Relaxed point defects in Nb5Hf11N16 (P-6m2)

Each is one defect in a periodic cell, named by the atoms that it adds and removes. Nearby atoms may have rearranged, and its site needn't be the most stable one. Unless it was free, the lattice is the bulk crystal's, which may come from another functional.

One N vacancy (Hf33N47Nb15), relaxed in r2SCAN:
95
Lattice="0 0 10.7519 9.3609 5.4045 0 -9.3609 5.4045 0" pbc="T T T"
Nb -1.635 2.659 0.015
Nb 1.635 2.659 0.015
Nb 0 5.491 0.015
N -3.175 3.603 1.343
N 3.175 3.603 1.343
N -7.773 6.258 1.343
N 7.773 6.258 1.343
N -1.587 6.353 1.343
N 1.587 6.353 1.343
N -6.241 3.603 1.381
N 6.241 3.603 1.381
N -4.679 6.304 1.374
N 4.679 6.304 1.374
N 0 9.01 1.374
Hf 0 1.869 2.606
Hf -1.502 4.47 2.606
Hf 1.502 4.47 2.606
Hf -3.076 1.827 2.668
Hf 3.076 1.827 2.668
Hf -7.806 4.512 2.708
Hf -4.67 4.504 2.708
Hf 4.67 4.504 2.708
Hf 7.806 4.512 2.708
Hf -3.116 7.197 2.708
Hf 0 7.155 2.668
Hf 3.116 7.197 2.708
N 0 0.008 3.969
N -4.667 2.694 3.963
N -1.563 2.701 3.992
N 1.563 2.701 3.992
N 4.667 2.694 3.963
N -6.24 5.42 3.963
N -3.113 5.401 3.969
N 0 5.408 3.992
N 3.113 5.401 3.969
N 6.24 5.42 3.963
N -1.546 8.1 3.963
N 1.546 8.1 3.963
Hf -1.561 0.91 5.374
Hf 1.561 0.91 5.374
Nb -6.241 3.603 5.371
Hf -3.112 3.598 5.374
Nb 0 3.603 5.39
Hf 3.112 3.598 5.374
Nb 6.241 3.603 5.371
Hf -4.694 6.313 5.382
Hf -1.551 6.301 5.374
Hf 1.551 6.301 5.374
Hf 4.694 6.313 5.382
Hf 0 8.992 5.382
N 0 0.002 6.781
N -4.661 2.699 6.786
N -1.574 2.694 6.791
N 1.574 2.694 6.791
N 4.661 2.699 6.786
N -6.248 5.423 6.786
N -3.118 5.403 6.781
N 0 5.42 6.791
N 3.118 5.403 6.781
N 6.248 5.423 6.786
N -1.547 8.091 6.786
N 1.547 8.091 6.786
Hf -7.797 4.505 8.036
Hf -4.681 4.5 8.036
Hf 4.681 4.5 8.036
Hf 7.797 4.505 8.036
Hf -3.117 7.209 8.036
Hf 3.117 7.209 8.036
Hf -3.096 1.816 8.112
Hf 0 1.822 8.074
Hf 3.096 1.816 8.112
Hf -1.542 4.493 8.074
Hf 1.542 4.493 8.074
Hf 0 7.177 8.112
N -6.241 3.603 9.377
N 6.241 3.603 9.377
N -3.157 3.654 9.38
N 3.157 3.654 9.38
N -7.827 6.248 9.38
N 7.827 6.248 9.38
N -4.688 6.31 9.379
N -1.623 6.312 9.38
N 1.623 6.312 9.38
N 4.688 6.31 9.379
N 0 8.999 9.379
N 0 3.603 9.515
Nb -4.704 2.715 10.749
Nb 4.704 2.715 10.749
Nb -6.24 5.378 10.749
Nb -3.126 5.408 10.748
Nb 3.126 5.408 10.748
Nb 6.24 5.378 10.749
Nb -1.583 8.121 10.749
Nb 1.583 8.121 10.749
Nb 0 10.802 10.748
